Relaxed structures from a DFT study of a 5-layer stack of WSe2 in AbA CaC BcB CaC AbA stacking; sites lettered from the bottom, anions in capitals

They can include metastable forms, forms that only their symmetry keeps from distorting, and reference structures, such as a clean host or a free molecule. Many lattices were held, and may come from another functional.

A free-standing sheet (10 Se and 5 W atoms), relaxed in r2SCAN+rVV10:
15
Lattice="2.8606 -1.6516 0 2.8606 1.6516 0 0 0 44" pbc="T T F"
Se 0 0 7.117
W 1.907 0 8.784
Se 0 0 10.451
Se 3.814 0 13.727
W 0 0 15.396
Se 3.814 0 17.063
Se 1.907 0 20.332
W 3.814 0 22
Se 1.907 0 23.668
Se 3.814 0 26.937
W 0 0 28.604
Se 3.814 0 30.273
Se 0 0 33.549
W 1.907 0 35.216
Se 0 0 36.883

A free-standing sheet (10 Se and 5 W atoms), relaxed in rev-vdW-DF2:
15
Lattice="2.857 -1.6495 0 2.857 1.6495 0 0 0 44" pbc="T T F"
Se 0 0 7.191
W 1.905 0 8.878
Se 0 0 10.565
Se 3.809 0 13.75
W 0 0 15.439
Se 3.809 0 17.126
Se 1.905 0 20.312
W 3.809 0 22
Se 1.905 0 23.688
Se 3.809 0 26.874
W 0 0 28.561
Se 3.809 0 30.25
Se 0 0 33.435
W 1.905 0 35.122
Se 0 0 36.809

A free-standing sheet (10 Se and 5 W atoms), relaxed in optB86b-vdW:
15
Lattice="2.855 -1.6483 0 2.855 1.6483 0 0 0 44" pbc="T T F"
Se 0 0 7.163
W 1.903 0 8.85
Se 0 0 10.538
Se 3.807 0 13.736
W 0 0 15.425
Se 3.807 0 17.113
Se 1.903 0 20.311
W 3.807 0 22
Se 1.903 0 23.689
Se 3.807 0 26.887
W 0 0 28.575
Se 3.807 0 30.264
Se 0 0 33.462
W 1.903 0 35.15
Se 0 0 36.837

A free-standing sheet (10 Se and 5 W atoms), relaxed in LDA:
15
Lattice="2.8167 -1.6262 0 2.8167 1.6262 0 0 0 44" pbc="T T F"
Se 0 0 7.471
W 1.878 0 9.142
Se 0 0 10.814
Se 3.756 0 13.893
W 0 0 15.567
Se 3.756 0 17.239
Se 1.878 0 20.327
W 3.756 0 22
Se 1.878 0 23.673
Se 3.756 0 26.761
W 0 0 28.433
Se 3.756 0 30.107
Se 0 0 33.186
W 1.878 0 34.858
Se 0 0 36.529
